Relaxed point defects in Sr15Mg16Si16 (I4mm)

Each is one defect in a periodic cell, named by the atoms that it adds and removes. Nearby atoms may have rearranged, and its site needn't be the most stable one. Unless it was free, the lattice is the bulk crystal's, which may come from another functional.

One Sr vacancy (Mg32Si32Sr29), relaxed in r2SCAN:
93
Lattice="12.7715 0 0 12.7715 -12.7715 0 25.543 0 -15.1245" pbc="T T T"
Mg 33.528 -7.991 -15.103
Mg 30.324 -4.787 -15.103
Mg 33.52 -4.794 -15.116
Mg 36.769 -11.231 -14.994
Mg 43.072 -11.119 -15.009
Mg 39.967 -8.014 -15.009
Mg 43.041 -8.045 -14.95
Mg 27.083 -1.546 -14.994
Mg 36.768 -1.546 -15.007
Mg 39.92 -11.166 -14.766
Si 44.784 -9.593 -13.477
Si 38.2 -9.461 -13.55
Si 35.121 -6.37 -13.473
Si 41.493 -6.302 -13.477
Si 38.298 -3.28 -13.541
Si 31.944 -3.194 -13.473
Si 28.854 -0.115 -13.55
Si 35.034 -0.016 -13.541
Sr 31.934 -6.38 -12.577
Sr 38.3 -6.372 -12.555
Sr 35.113 -3.201 -12.56
Sr 31.942 -0.015 -12.555
Sr 35.116 -9.567 -12.543
Sr 28.747 -3.199 -12.543
Sr 35.28 -12.752 -10.254
Sr 41.378 -12.6 -10.344
Sr 38.486 -9.708 -10.344
Sr 25.563 -3.034 -10.254
Sr 31.784 -9.559 -10.181
Sr 28.756 -6.531 -10.181
Sr 35.097 -6.393 -10.094
Sr 31.921 -3.218 -10.094
Si 31.916 -12.753 -9.261
Si 25.561 -6.398 -9.261
Si 35.133 -9.583 -9.221
Si 31.915 -6.399 -9.203
Si 22.365 -3.178 -9.216
Si 28.731 -3.182 -9.221
Si 38.339 -12.747 -9.086
Si 28.741 -9.574 -9.021
Mg 23.965 -11.152 -7.565
Mg 33.527 -11.179 -7.616
Mg 23.985 -8.006 -7.613
Mg 23.985 -4.782 -7.613
Mg 27.136 -4.788 -7.616
Mg 14.391 -1.578 -7.565
Mg 17.537 -1.558 -7.613
Mg 20.761 -1.558 -7.613
Mg 23.963 -1.58 -7.56
Mg 27.144 -11.171 -7.505
Mg 30.331 -11.2 -7.546
Mg 20.702 -7.956 -7.461
Mg 27.114 -7.983 -7.546
Mg 17.587 -4.841 -7.461
Mg 30.387 -7.927 -7.39
Mg 20.689 -4.854 -7.441
Si 22.443 -6.387 -5.995
Si 19.156 -3.1 -5.995
Si 35.122 -12.767 -5.925
Si 31.954 -9.67 -5.929
Si 25.528 -9.57 -5.866
Si 28.645 -6.361 -5.929
Si 25.548 -3.192 -5.925
Si 15.973 -0.015 -5.866
Sr 25.547 -12.768 -4.989
Sr 22.361 -9.587 -4.992
Sr 28.727 -9.587 -4.995
Sr 25.537 -6.382 -4.967
Sr 15.956 -3.182 -4.992
Sr 22.362 -3.181 -5.023
Sr 19.161 -0.006 -4.967
Sr 22.183 -6.398 -2.699
Sr 19.145 -3.36 -2.699
Sr 19.12 -9.459 -2.613
Sr 16.084 -6.423 -2.613
Sr 22.376 -12.764 -2.535
Sr 28.708 -12.736 -2.456
Sr 25.578 -9.607 -2.456
Sr 12.779 -3.167 -2.535
Si 19.153 -12.769 -1.673
Si 22.335 -9.57 -1.666
Si 12.774 -6.39 -1.673
Si 9.562 -3.21 -1.669
Si 15.973 -3.208 -1.666
Si 25.547 -12.768 -1.609
Si 15.969 -9.574 -1.603
Si 19.135 -6.408 -1.467
Mg 11.138 -7.944 -0.051
Mg 4.828 -1.634 -0.051
Mg 20.735 -11.166 -0.033
Mg 11.158 -4.813 -0.049
Mg 14.377 -4.808 -0.033
Mg 7.958 -1.614 -0.049

One Mg vacancy (Mg31Si32Sr30), relaxed in r2SCAN:
93
Lattice="12.7715 0 0 12.7715 -12.7715 0 25.543 0 -15.1245" pbc="T T T"
Mg 33.527 -7.976 -15.11
Mg 43.114 -7.972 -15.108
Mg 30.339 -4.787 -15.11
Mg 33.527 -4.788 -15.11
Mg 36.717 -1.597 -15.051
Mg 37.01 -11.335 -14.861
Mg 26.979 -1.305 -14.861
Si 44.705 -9.581 -13.473
Si 38.238 -9.37 -13.489
Si 35.111 -6.366 -13.461
Si 41.505 -6.381 -13.473
Si 38.302 -3.262 -13.537
Si 31.949 -3.203 -13.461
Si 28.945 -0.076 -13.489
Si 35.052 -0.013 -13.537
Sr 41.361 -9.725 -12.762
Sr 35.125 -9.579 -12.584
Sr 31.916 -6.398 -12.569
Sr 28.735 -3.19 -12.584
Sr 44.732 -12.77 -12.545
Sr 38.316 -6.354 -12.545
Sr 35.117 -3.197 -12.545
Sr 35.265 -12.768 -10.239
Sr 38.305 -9.7 -10.248
Sr 25.546 -3.049 -10.239
Sr 28.615 -0.009 -10.248
Sr 31.893 -9.558 -10.121
Sr 28.757 -6.421 -10.121
Sr 35.096 -6.395 -10.091
Sr 31.92 -3.218 -10.091
Si 28.716 -9.598 -9.229
Si 35.124 -9.589 -9.207
Si 25.543 -6.386 -9.25
Si 31.925 -6.39 -9.197
Si 22.357 -3.186 -9.201
Si 28.726 -3.191 -9.207
Si 19.157 0 -9.25
Si 25.542 -0.001 -9.074
Mg 30.315 -11.198 -7.595
Mg 33.528 -11.197 -7.597
Mg 23.973 -7.995 -7.591
Mg 27.116 -8 -7.595
Mg 23.977 -4.784 -7.593
Mg 27.118 -4.787 -7.597
Mg 17.548 -1.57 -7.591
Mg 20.759 -1.566 -7.593
Mg 23.949 -11.176 -7.541
Mg 27.137 -11.178 -7.542
Mg 14.367 -1.594 -7.541
Mg 23.948 -1.595 -7.544
Mg 20.698 -7.94 -7.436
Mg 30.379 -7.936 -7.438
Mg 17.603 -4.845 -7.436
Mg 20.697 -4.846 -7.428
Si 31.925 -9.672 -5.974
Si 22.441 -6.388 -5.975
Si 28.642 -6.389 -5.974
Si 19.155 -3.102 -5.975
Si 28.736 -12.769 -5.889
Si 35.11 -12.769 -5.907
Si 25.545 -9.578 -5.889
Si 25.545 -3.204 -5.907
Sr 31.909 -12.768 -4.97
Sr 22.378 -9.586 -4.982
Sr 28.731 -9.583 -4.974
Sr 25.546 -6.405 -4.97
Sr 15.957 -3.165 -4.982
Sr 22.367 -3.176 -4.993
Sr 12.762 -0.009 -4.992
Sr 19.171 -9.42 -2.69
Sr 16.123 -6.372 -2.69
Sr 22.219 -6.389 -2.69
Sr 19.154 -3.324 -2.69
Sr 22.374 -12.745 -2.517
Sr 12.798 -3.169 -2.517
Sr 28.629 -12.704 -2.399
Sr 25.61 -9.686 -2.399
Si 16.061 -9.482 -1.676
Si 12.767 -6.377 -1.69
Si 9.548 -3.224 -1.652
Si 12.684 -0.088 -1.698
Si 6.395 -0.005 -1.69
Si 22.34 -9.548 -1.648
Si 15.995 -3.203 -1.648
Si 19.176 -6.367 -1.508
Mg 17.602 -11.168 -0.046
Mg 20.757 -11.159 -0.038
Mg 11.149 -7.948 -0.045
Mg 14.375 -7.941 -0.046
Mg 11.161 -4.814 -0.039
Mg 14.384 -4.786 -0.038
Mg 4.823 -1.622 -0.045
Mg 7.957 -1.611 -0.039

One Si vacancy (Mg32Si31Sr30), relaxed in r2SCAN:
93
Lattice="12.7715 0 0 12.7715 -12.7715 0 25.543 0 -15.1245" pbc="T T T"
Mg 33.521 -7.978 -15.105
Mg 43.108 -7.978 -15.105
Mg 30.336 -4.793 -15.105
Mg 33.521 -4.793 -15.105
Mg 36.772 -11.229 -14.989
Mg 39.857 -11.229 -14.989
Mg 27.085 -1.542 -14.989
Mg 36.772 -1.542 -14.989
Si 44.7 -9.584 -13.461
Si 38.314 -9.486 -13.53
Si 35.127 -6.386 -13.461
Si 41.502 -6.386 -13.461
Si 38.314 -3.285 -13.53
Si 31.929 -3.188 -13.461
Si 28.828 0 -13.53
Si 35.029 0 -13.53
Sr 35.117 -9.574 -12.569
Sr 41.512 -9.574 -12.569
Sr 31.929 -6.386 -12.568
Sr 38.314 -6.386 -12.583
Sr 28.74 -3.197 -12.569
Sr 35.117 -3.197 -12.569
Sr 31.929 0 -12.583
Sr 38.314 -9.538 -10.247
Sr 25.543 -3.234 -10.247
Sr 22.309 0 -10.247
Sr 28.777 0 -10.247
Sr 31.929 -9.557 -10.09
Sr 28.758 -6.386 -10.09
Sr 35.1 -6.386 -10.09
Sr 31.929 -3.215 -10.09
Si 25.543 -6.386 -9.267
Si 19.157 0 -9.267
Si 28.676 -9.638 -9.227
Si 35.181 -9.638 -9.227
Si 31.929 -6.386 -9.187
Si 22.41 -3.133 -9.227
Si 28.676 -3.133 -9.227
Mg 30.326 -11.194 -7.587
Mg 33.532 -11.194 -7.587
Mg 23.965 -7.989 -7.587
Mg 27.121 -7.989 -7.587
Mg 23.965 -4.783 -7.587
Mg 27.121 -4.783 -7.587
Mg 17.554 -1.578 -7.587
Mg 20.76 -1.578 -7.587
Mg 23.939 -11.168 -7.52
Mg 27.147 -11.168 -7.52
Mg 14.375 -1.604 -7.52
Mg 23.939 -1.604 -7.52
Mg 20.692 -7.921 -7.394
Mg 30.394 -7.921 -7.394
Mg 17.622 -4.851 -7.394
Mg 20.692 -4.851 -7.394
Si 31.929 -9.68 -5.972
Si 22.452 -6.386 -5.972
Si 28.634 -6.386 -5.972
Si 19.157 -3.091 -5.972
Si 25.543 -9.6 -5.927
Si 25.543 -3.171 -5.927
Si 15.943 0 -5.927
Si 22.372 0 -5.927
Sr 22.348 -9.576 -4.982
Sr 28.738 -9.576 -4.982
Sr 25.543 -6.386 -4.984
Sr 15.967 -3.195 -4.982
Sr 22.348 -3.195 -4.982
Sr 12.771 0 -4.974
Sr 19.157 0 -4.984
Sr 19.157 -9.433 -2.681
Sr 16.11 -6.386 -2.681
Sr 22.204 -6.386 -2.681
Sr 19.157 -3.339 -2.681
Sr 25.543 -9.608 -2.527
Sr 12.771 -3.163 -2.527
Sr 9.608 0 -2.527
Sr 15.935 0 -2.527
Si 12.771 -6.386 -1.701
Si 6.386 0 -1.701
Si 15.972 -9.571 -1.648
Si 22.342 -9.571 -1.648
Si 9.571 -3.201 -1.648
Si 15.972 -3.201 -1.648
Si 12.771 0 -1.626
Si 19.157 -6.386 -1.511
Mg 17.585 -11.163 -0.039
Mg 20.729 -11.163 -0.039
Mg 11.163 -7.958 -0.039
Mg 14.38 -7.958 -0.039
Mg 11.163 -4.814 -0.039
Mg 14.38 -4.814 -0.039
Mg 4.814 -1.608 -0.039
Mg 7.958 -1.608 -0.039
